Relaxed surfaces of Sc4TiN5 (I4/mmm)

Miller indices refer to the conventional cell with roughly a = 3.2 Å, c = 22.3 Å. A slab's termination, or an adsorbate's site, needn't be the most stable one. Unless it was free, the lattice is the bulk crystal's, which may come from another functional.

A (001) slab with N3Sc2Ti beyond the crystal's formula (N8Sc6Ti2), relaxed in r2SCAN:
16
Lattice="3.1427 0 0 0 3.1427 0 0 0 30.3162" pbc="T T F"
Sc 0 0 7.513
N 1.571 1.571 7.52
N 0 0 9.605
Ti 1.571 1.571 9.634
N 1.571 1.571 11.731
Sc 0 0 11.794
N 0 0 14.029
Sc 1.571 1.571 14.04
Sc 0 0 16.276
N 1.571 1.571 16.287
Sc 1.571 1.571 18.522
N 0 0 18.585
Ti 0 0 20.682
N 1.571 1.571 20.711
N 0 0 22.796
Sc 1.571 1.571 22.804

A (001) slab with N2Sc2 beyond the crystal's formula (N7Sc6Ti), relaxed in r2SCAN:
14
Lattice="3.1427 0 0 0 3.1427 0 0 0 28.2357" pbc="T T F"
N 0 0 7.494
Sc 1.571 1.571 7.501
Sc 0 0 9.695
N 1.571 1.571 9.695
N 0 0 12.002
Sc 1.571 1.571 11.95
Ti 0 0 14.118
N 1.571 1.571 14.118
N 0 0 16.234
Sc 1.571 1.571 16.286
Sc 0 0 18.541
N 1.571 1.571 18.541
N 0 0 20.742
Sc 1.571 1.571 20.735

A (001) slab with N4Sc4 beyond the crystal's formula (N9Sc8Ti), relaxed in r2SCAN:
18
Lattice="3.1427 0 0 0 3.1427 0 0 0 32.8391" pbc="T T F"
N 0 0 7.536
Sc 1.571 1.571 7.543
Sc 0 0 9.742
N 1.571 1.571 9.741
N 0 0 12.01
Sc 1.571 1.571 11.996
Sc 0 0 14.25
N 1.571 1.571 14.306
N 0 0 16.42
Ti 1.571 1.571 16.42
N 1.571 1.571 18.533
Sc 0 0 18.59
N 0 0 20.829
Sc 1.571 1.571 20.843
Sc 0 0 23.097
N 1.571 1.571 23.098
N 0 0 25.303
Sc 1.571 1.571 25.296
